Relaxed structures from a DFT study of CoCp2 adsorbed on Ru(0001), with a full layer of H in fcc hollows

They can include metastable forms and reference structures, such as a clean host or a free molecule. Learned potentials proposed many of the starting structures, and made any amorphous part.

A slab (C10CoH26Ru64, net moment 0.4 μB), relaxed in r2SCAN+rVV10 with the first 32 atoms held:
101
Lattice="10.788 0 0 -5.394 9.3427 0 0 0 28" pbc="T T F"
Ru 0 1.557 5
Ru 2.697 1.557 5
Ru 5.394 1.557 5
Ru 8.091 1.557 5
Ru -1.349 3.893 5
Ru 1.349 3.893 5
Ru 4.045 3.893 5
Ru 6.743 3.893 5
Ru -2.697 6.229 5
Ru 0 6.229 5
Ru 2.697 6.229 5
Ru 5.394 6.229 5
Ru -4.045 8.564 5
Ru -1.349 8.564 5
Ru 1.349 8.564 5
Ru 4.045 8.564 5
Ru 1.349 0.779 7.126
Ru 4.045 0.779 7.126
Ru 6.743 0.779 7.126
Ru 9.44 0.779 7.126
Ru 0 3.114 7.126
Ru 2.697 3.114 7.126
Ru 5.394 3.114 7.126
Ru 8.091 3.114 7.126
Ru -1.349 5.45 7.126
Ru 1.349 5.45 7.126
Ru 4.045 5.45 7.126
Ru 6.743 5.45 7.126
Ru -2.697 7.786 7.126
Ru 0 7.786 7.126
Ru 2.697 7.786 7.126
Ru 5.394 7.786 7.126
Ru 0.005 1.554 9.231
Ru 2.702 1.554 9.233
Ru 5.398 1.555 9.235
Ru 8.096 1.554 9.231
Ru -1.344 3.89 9.228
Ru 1.354 3.891 9.231
Ru 4.051 3.89 9.232
Ru 6.746 3.89 9.232
Ru -2.693 6.227 9.232
Ru 0.005 6.227 9.231
Ru 2.701 6.226 9.234
Ru 5.399 6.226 9.232
Ru -4.041 8.561 9.232
Ru -1.344 8.562 9.235
Ru 1.353 8.562 9.234
Ru 4.05 8.562 9.234
Ru 1.358 0.771 11.336
Ru 4.054 0.774 11.34
Ru 6.751 0.773 11.339
Ru 9.446 0.773 11.338
Ru 0.007 3.111 11.33
Ru 2.709 3.11 11.335
Ru 5.4 3.111 11.339
Ru 8.098 3.108 11.332
Ru -1.339 5.447 11.332
Ru 1.357 5.447 11.338
Ru 4.055 5.446 11.338
Ru 6.747 5.447 11.337
Ru -2.691 7.782 11.339
Ru 0.009 7.782 11.338
Ru 2.705 7.781 11.339
Ru 5.403 7.78 11.338
H -1.336 2.331 12.37
H 1.362 2.328 12.355
H 4.054 2.333 12.38
H 6.755 2.332 12.373
H -2.689 4.667 12.355
H 0.01 4.663 12.37
H 2.707 4.668 12.374
H 5.408 4.666 12.379
H -4.034 6.998 12.379
H -1.339 6.999 12.373
H 1.36 6.995 12.38
H 4.058 7 12.376
H -5.386 9.337 12.374
H -2.69 9.337 12.38
H 0.013 9.335 12.378
H 2.713 9.339 12.38
H 0.07 1.538 14.322
H 8.085 3.128 14.326
H 1.397 3.864 14.314
H -1.373 5.453 14.326
C 0.42 2.059 15.201
C 1.128 3.303 15.197
C 8.359 3.69 15.208
C -1.719 4.932 15.208
Co -0.647 3.496 16.198
C 1.371 3.677 16.544
C 0.223 1.668 16.55
C 8.124 3.316 16.556
C -1.516 5.325 16.556
H -0.31 0.791 16.884
H 7.641 2.41 16.887
H 1.857 4.583 16.871
H -0.982 6.203 16.886
C 0.78 2.685 17.385
C -2.068 4.308 17.394
H 0.756 2.702 18.464
H -2.038 4.291 18.473

A slab (C10CoH26Ru64, net moment 0.4 μB), relaxed in r2SCAN+rVV10 with the first 32 atoms held:
101
Lattice="10.788 0 0 -5.394 9.3427 0 0 0 28" pbc="T T F"
Ru 0 1.557 5
Ru 2.697 1.557 5
Ru 5.394 1.557 5
Ru 8.091 1.557 5
Ru -1.349 3.893 5
Ru 1.349 3.893 5
Ru 4.045 3.893 5
Ru 6.743 3.893 5
Ru -2.697 6.229 5
Ru 0 6.229 5
Ru 2.697 6.229 5
Ru 5.394 6.229 5
Ru -4.045 8.564 5
Ru -1.349 8.564 5
Ru 1.349 8.564 5
Ru 4.045 8.564 5
Ru 1.349 0.779 7.126
Ru 4.045 0.779 7.126
Ru 6.743 0.779 7.126
Ru 9.44 0.779 7.126
Ru 0 3.114 7.126
Ru 2.697 3.114 7.126
Ru 5.394 3.114 7.126
Ru 8.091 3.114 7.126
Ru -1.349 5.45 7.126
Ru 1.349 5.45 7.126
Ru 4.045 5.45 7.126
Ru 6.743 5.45 7.126
Ru -2.697 7.786 7.126
Ru 0 7.786 7.126
Ru 2.697 7.786 7.126
Ru 5.394 7.786 7.126
Ru 0.004 1.554 9.23
Ru 2.702 1.555 9.23
Ru 5.4 1.555 9.231
Ru 8.096 1.555 9.234
Ru -1.344 3.891 9.232
Ru 1.353 3.891 9.232
Ru 4.051 3.891 9.231
Ru 6.747 3.89 9.234
Ru -2.692 6.225 9.232
Ru 0.005 6.226 9.234
Ru 2.702 6.226 9.234
Ru 5.399 6.226 9.234
Ru -4.042 8.561 9.229
Ru -1.343 8.561 9.232
Ru 1.354 8.562 9.234
Ru 4.05 8.562 9.234
Ru 1.354 0.773 11.331
Ru 4.058 0.776 11.333
Ru 6.751 0.774 11.338
Ru 9.447 0.774 11.339
Ru 0.006 3.113 11.334
Ru 2.708 3.111 11.333
Ru 5.403 3.11 11.338
Ru 8.098 3.111 11.338
Ru -1.341 5.445 11.339
Ru 1.356 5.446 11.339
Ru 4.055 5.445 11.338
Ru 6.752 5.444 11.338
Ru -2.688 7.777 11.332
Ru 0.009 7.779 11.339
Ru 2.705 7.781 11.339
Ru 5.402 7.78 11.338
H 2.707 0 12.347
H -1.34 2.329 12.373
H 1.364 2.325 12.352
H 4.053 2.326 12.378
H 6.754 2.331 12.377
H -2.686 4.665 12.378
H 0.012 4.66 12.38
H 2.709 4.663 12.373
H 5.407 4.664 12.377
H -4.036 6.999 12.373
H -1.34 7.004 12.379
H 1.358 7 12.379
H 4.061 7.001 12.379
H -5.381 9.338 12.379
H 0.01 9.338 12.374
H 2.71 9.341 12.378
H 3.951 0.396 14.331
H 0.079 1.98 14.345
H 2.457 3.21 14.348
H -3.817 8.497 14.292
C 3.411 0.053 15.203
C 0.616 2.297 15.228
C 1.887 2.953 15.23
C -3.25 8.731 15.182
Co 2.015 1.16 16.205
C -3.643 8.49 16.523
C 3.806 0.212 16.558
C 0.224 2.095 16.575
C 2.274 3.167 16.579
H -4.57 8.039 16.838
H 4.701 0.704 16.903
H -0.671 1.59 16.906
H 3.2 3.611 16.91
C 1.264 2.602 17.415
C -2.632 9.029 17.378
H 1.283 2.563 18.493
H -2.655 9.039 18.457

A slab (C10CoH26Ru64, net moment 0.4 μB), relaxed in r2SCAN+rVV10 with the first 32 atoms held:
101
Lattice="10.788 0 0 -5.394 9.3427 0 0 0 28" pbc="T T F"
Ru 0 1.557 5
Ru 2.697 1.557 5
Ru 5.394 1.557 5
Ru 8.091 1.557 5
Ru -1.349 3.893 5
Ru 1.349 3.893 5
Ru 4.045 3.893 5
Ru 6.743 3.893 5
Ru -2.697 6.229 5
Ru 0 6.229 5
Ru 2.697 6.229 5
Ru 5.394 6.229 5
Ru -4.045 8.564 5
Ru -1.349 8.564 5
Ru 1.349 8.564 5
Ru 4.045 8.564 5
Ru 1.349 0.779 7.126
Ru 4.045 0.779 7.126
Ru 6.743 0.779 7.126
Ru 9.44 0.779 7.126
Ru 0 3.114 7.126
Ru 2.697 3.114 7.126
Ru 5.394 3.114 7.126
Ru 8.091 3.114 7.126
Ru -1.349 5.45 7.126
Ru 1.349 5.45 7.126
Ru 4.045 5.45 7.126
Ru 6.743 5.45 7.126
Ru -2.697 7.786 7.126
Ru 0 7.786 7.126
Ru 2.697 7.786 7.126
Ru 5.394 7.786 7.126
Ru 0.005 1.554 9.232
Ru 2.702 1.554 9.233
Ru 5.399 1.555 9.235
Ru 8.095 1.554 9.233
Ru -1.344 3.89 9.23
Ru 1.353 3.89 9.23
Ru 4.051 3.89 9.232
Ru 6.747 3.89 9.233
Ru -2.693 6.226 9.232
Ru 0.005 6.226 9.23
Ru 2.702 6.226 9.232
Ru 5.399 6.226 9.233
Ru -4.041 8.562 9.232
Ru -1.344 8.562 9.233
Ru 1.354 8.562 9.232
Ru 4.051 8.562 9.233
Ru 1.357 0.771 11.338
Ru 4.054 0.774 11.339
Ru 6.751 0.773 11.339
Ru 9.448 0.772 11.338
Ru 0.008 3.111 11.332
Ru 2.708 3.108 11.335
Ru 5.402 3.109 11.339
Ru 8.097 3.108 11.336
Ru -1.34 5.444 11.332
Ru 1.356 5.445 11.335
Ru 4.057 5.447 11.337
Ru 6.749 5.446 11.338
Ru -2.69 7.782 11.338
Ru 0.008 7.784 11.335
Ru 2.708 7.783 11.337
Ru 5.403 7.781 11.338
H -1.343 2.329 12.367
H 1.361 2.328 12.364
H 4.053 2.331 12.379
H 6.756 2.331 12.377
H -2.689 4.661 12.367
H 0.014 4.665 12.376
H 2.711 4.671 12.365
H 5.406 4.668 12.378
H -4.032 6.998 12.379
H -1.337 7.002 12.366
H 1.366 6.999 12.364
H 4.057 7 12.377
H -5.383 9.339 12.379
H -2.688 9.335 12.379
H 0.011 9.331 12.38
H 2.712 9.335 12.379
H -0.304 2.59 14.346
H 2.014 3.925 14.326
H 0.419 6.696 14.338
H -1.897 5.358 14.354
C 0.264 2.864 15.224
C 1.504 3.577 15.213
C -1.374 5.706 15.233
C -0.136 6.423 15.224
Co 0.07 4.643 16.218
C -0.097 2.624 16.575
C 1.906 3.782 16.558
C -1.761 5.505 16.583
C 0.245 6.66 16.57
H -0.998 2.136 16.913
H 2.783 4.321 16.881
H -2.634 4.968 16.919
H 1.151 7.147 16.895
C 0.899 3.224 17.404
C -0.741 6.062 17.414
H 0.892 3.253 18.483
H -0.718 6.035 18.493

A slab (C10CoH26Ru64, net moment 0.4 μB), relaxed in r2SCAN+rVV10 with the first 32 atoms held:
101
Lattice="10.788 0 0 -5.394 9.3427 0 0 0 28" pbc="T T F"
Ru 0 1.557 5
Ru 2.697 1.557 5
Ru 5.394 1.557 5
Ru 8.091 1.557 5
Ru -1.349 3.893 5
Ru 1.349 3.893 5
Ru 4.045 3.893 5
Ru 6.743 3.893 5
Ru -2.697 6.229 5
Ru 0 6.229 5
Ru 2.697 6.229 5
Ru 5.394 6.229 5
Ru -4.045 8.564 5
Ru -1.349 8.564 5
Ru 1.349 8.564 5
Ru 4.045 8.564 5
Ru 1.349 0.779 7.126
Ru 4.045 0.779 7.126
Ru 6.743 0.779 7.126
Ru 9.44 0.779 7.126
Ru 0 3.114 7.126
Ru 2.697 3.114 7.126
Ru 5.394 3.114 7.126
Ru 8.091 3.114 7.126
Ru -1.349 5.45 7.126
Ru 1.349 5.45 7.126
Ru 4.045 5.45 7.126
Ru 6.743 5.45 7.126
Ru -2.697 7.786 7.126
Ru 0 7.786 7.126
Ru 2.697 7.786 7.126
Ru 5.394 7.786 7.126
Ru 0.005 1.555 9.23
Ru 2.702 1.554 9.233
Ru 5.398 1.555 9.233
Ru 8.096 1.554 9.231
Ru -1.344 3.891 9.23
Ru 1.354 3.891 9.232
Ru 4.051 3.89 9.232
Ru 6.747 3.891 9.232
Ru -2.693 6.227 9.233
Ru 0.005 6.226 9.233
Ru 2.701 6.226 9.233
Ru 5.398 6.226 9.233
Ru -4.041 8.561 9.232
Ru -1.344 8.562 9.235
Ru 1.353 8.561 9.233
Ru 4.05 8.561 9.232
Ru 1.359 0.772 11.334
Ru 4.054 0.774 11.339
Ru 6.748 0.773 11.336
Ru 9.448 0.774 11.334
Ru 0.007 3.11 11.332
Ru 2.708 3.111 11.337
Ru 5.401 3.11 11.338
Ru 8.1 3.11 11.332
Ru -1.34 5.448 11.337
Ru 1.358 5.447 11.338
Ru 4.054 5.445 11.338
Ru 6.748 5.447 11.338
Ru -2.689 7.782 11.339
Ru 0.009 7.782 11.339
Ru 2.705 7.778 11.337
Ru 5.403 7.778 11.338
H -1.333 2.328 12.374
H 1.363 2.329 12.359
H 4.056 2.332 12.379
H 6.755 2.329 12.37
H -2.686 4.671 12.365
H 0.008 4.668 12.369
H 2.705 4.663 12.379
H 5.408 4.665 12.378
H -4.037 6.999 12.379
H -1.338 6.998 12.378
H 1.363 6.998 12.379
H 4.057 7.001 12.377
H -5.388 9.333 12.367
H -2.69 9.339 12.38
H 0.014 9.339 12.379
H 2.711 9.331 12.363
H 0.521 0.945 14.331
H 8.106 0.959 14.325
H 0.527 3.621 14.356
H 8.123 3.634 14.353
C 0.565 1.56 15.219
C 8.065 1.573 15.213
C 0.565 2.99 15.233
C 8.076 3.003 15.229
Co -1.078 2.273 16.218
C 0.578 1.107 16.562
C 8.045 1.118 16.556
C 0.59 3.421 16.586
C 8.05 3.432 16.582
H 0.544 0.078 16.884
H 8.071 0.089 16.877
H 0.565 4.445 16.925
H 8.081 4.456 16.922
C 0.559 2.257 17.412
C 8.07 2.268 17.407
H 0.526 2.247 18.49
H 8.1 2.256 18.486

A slab (C10CoH26Ru64, net moment 0.3 μB), relaxed in rev-vdW-DF2 with the first 32 atoms held:
101
Lattice="10.8452 0 0 -5.4226 9.3922 0 0 0 28.1484" pbc="T T F"
Ru 0 1.565 5.027
Ru 2.711 1.565 5.027
Ru 5.423 1.565 5.027
Ru 8.134 1.565 5.027
Ru -1.356 3.914 5.027
Ru 1.356 3.914 5.027
Ru 4.066 3.914 5.027
Ru 6.779 3.914 5.027
Ru -2.711 6.262 5.027
Ru 0 6.262 5.027
Ru 2.711 6.262 5.027
Ru 5.423 6.262 5.027
Ru -4.066 8.609 5.027
Ru -1.356 8.609 5.027
Ru 1.356 8.609 5.027
Ru 4.066 8.609 5.027
Ru 1.356 0.783 7.164
Ru 4.066 0.783 7.164
Ru 6.779 0.783 7.164
Ru 9.49 0.783 7.164
Ru 0 3.131 7.164
Ru 2.711 3.131 7.164
Ru 5.423 3.131 7.164
Ru 8.134 3.131 7.164
Ru -1.356 5.479 7.164
Ru 1.356 5.479 7.164
Ru 4.066 5.479 7.164
Ru 6.779 5.479 7.164
Ru -2.711 7.827 7.164
Ru 0 7.827 7.164
Ru 2.711 7.827 7.164
Ru 5.423 7.827 7.164
Ru 0.005 1.562 9.279
Ru 2.717 1.562 9.281
Ru 5.427 1.562 9.283
Ru 8.138 1.561 9.279
Ru -1.351 3.911 9.277
Ru 1.361 3.912 9.279
Ru 4.072 3.911 9.28
Ru 6.782 3.911 9.28
Ru -2.707 6.26 9.281
Ru 0.005 6.259 9.28
Ru 2.716 6.259 9.283
Ru 5.427 6.258 9.281
Ru -4.062 8.606 9.28
Ru -1.351 8.607 9.283
Ru 1.36 8.607 9.283
Ru 4.071 8.607 9.281
Ru 1.365 0.774 11.392
Ru 4.074 0.778 11.398
Ru 6.786 0.777 11.398
Ru 9.495 0.777 11.396
Ru 0.006 3.127 11.388
Ru 2.722 3.127 11.394
Ru 5.428 3.127 11.397
Ru 8.14 3.125 11.389
Ru -1.348 5.476 11.393
Ru 1.363 5.475 11.398
Ru 4.075 5.474 11.397
Ru 6.782 5.476 11.396
Ru -2.705 7.823 11.398
Ru 0.008 7.823 11.398
Ru 2.718 7.822 11.398
Ru 5.43 7.82 11.396
H -1.341 2.343 12.435
H 1.367 2.34 12.42
H 4.074 2.345 12.446
H 6.788 2.344 12.44
H -2.704 4.69 12.428
H 0.009 4.687 12.44
H 2.719 4.69 12.444
H 5.435 4.691 12.446
H -4.057 7.035 12.446
H -1.347 7.032 12.444
H 1.367 7.034 12.447
H 4.079 7.037 12.444
H -5.416 9.384 12.438
H -2.705 9.387 12.447
H 0.011 9.386 12.446
H 2.726 9.39 12.448
H 0.094 1.319 14.351
H 8.14 2.889 14.397
H 1.431 3.654 14.45
H -1.369 5.225 14.461
C 0.433 1.812 15.26
C 1.144 3.056 15.313
C 8.413 3.434 15.3
C -1.721 4.677 15.334
Co -0.651 3.213 16.306
C 0.216 1.369 16.599
C 8.172 3.024 16.645
C 1.365 3.381 16.684
C -1.522 5.036 16.701
H 10.525 0.469 16.891
H 7.678 2.105 16.951
H 1.854 4.278 17.055
H -0.988 5.912 17.057
C 0.774 2.348 17.483
C -2.092 4.003 17.515
H 0.745 2.318 18.57
H -2.077 3.965 18.601

A slab (C10CoH26Ru64, net moment 0.5 μB), relaxed in vdW-DF2 with the first 32 atoms held:
101
Lattice="11.1785 0 0 -5.5893 9.6809 0 0 0 29.0136" pbc="T T F"
Ru 0 1.613 5.181
Ru 2.795 1.613 5.181
Ru 5.589 1.613 5.181
Ru 8.384 1.613 5.181
Ru -1.398 4.034 5.181
Ru 1.398 4.034 5.181
Ru 4.191 4.034 5.181
Ru 6.987 4.034 5.181
Ru -2.795 6.455 5.181
Ru 0 6.455 5.181
Ru 2.795 6.455 5.181
Ru 5.589 6.455 5.181
Ru -4.191 8.874 5.181
Ru -1.398 8.874 5.181
Ru 1.398 8.874 5.181
Ru 4.191 8.874 5.181
Ru 1.398 0.807 7.384
Ru 4.191 0.807 7.384
Ru 6.987 0.807 7.384
Ru 9.782 0.807 7.384
Ru 0 3.227 7.384
Ru 2.795 3.227 7.384
Ru 5.589 3.227 7.384
Ru 8.384 3.227 7.384
Ru -1.398 5.647 7.384
Ru 1.398 5.647 7.384
Ru 4.191 5.647 7.384
Ru 6.987 5.647 7.384
Ru -2.795 8.068 7.384
Ru 0 8.068 7.384
Ru 2.795 8.068 7.384
Ru 5.589 8.068 7.384
Ru 0.005 1.609 9.564
Ru 2.801 1.61 9.566
Ru 5.594 1.61 9.568
Ru 8.389 1.609 9.565
Ru -1.392 4.031 9.561
Ru 1.404 4.032 9.564
Ru 4.198 4.031 9.566
Ru 6.991 4.031 9.565
Ru -2.79 6.452 9.566
Ru 0.006 6.452 9.565
Ru 2.8 6.452 9.568
Ru 5.594 6.451 9.567
Ru -4.186 8.87 9.566
Ru -1.392 8.872 9.568
Ru 1.403 8.871 9.568
Ru 4.197 8.871 9.567
Ru 1.406 0.8 11.744
Ru 4.199 0.803 11.749
Ru 6.994 0.802 11.749
Ru 9.787 0.802 11.748
Ru 0.005 3.225 11.737
Ru 2.805 3.224 11.745
Ru 5.595 3.224 11.749
Ru 8.39 3.221 11.74
Ru -1.389 5.645 11.741
Ru 1.404 5.645 11.748
Ru 4.2 5.643 11.748
Ru 6.99 5.645 11.746
Ru -2.789 8.065 11.749
Ru 0.008 8.064 11.748
Ru 2.802 8.064 11.749
Ru 5.597 8.063 11.748
H 0.006 -0.001 12.774
H -1.388 2.418 12.77
H 1.406 2.416 12.754
H 4.197 2.418 12.777
H 6.998 2.42 12.773
H -2.787 4.837 12.756
H 0.007 4.834 12.771
H 2.798 4.836 12.775
H 5.599 4.837 12.777
H -4.184 7.254 12.776
H -1.391 7.251 12.774
H 1.405 7.253 12.777
H 4.201 7.256 12.773
H -2.79 9.677 12.777
H 0.009 9.676 12.775
H 2.806 9.679 12.777
H 0.152 1.552 14.878
H 8.378 3.26 14.904
H 1.513 3.874 14.914
H -1.439 5.581 14.914
C 0.487 2.067 15.763
C 1.215 3.309 15.783
C 8.674 3.808 15.784
C -1.776 5.05 15.79
Co -0.646 3.549 16.779
C 0.275 1.655 17.113
C 8.435 3.428 17.138
C 1.451 3.663 17.145
C -1.567 5.436 17.147
H -0.257 0.772 17.429
H 7.928 2.534 17.465
H 1.957 4.55 17.491
H -1.036 6.312 17.482
C 0.838 2.66 17.971
C -2.133 4.415 17.985
H 0.822 2.652 19.05
H -2.118 4.401 19.064
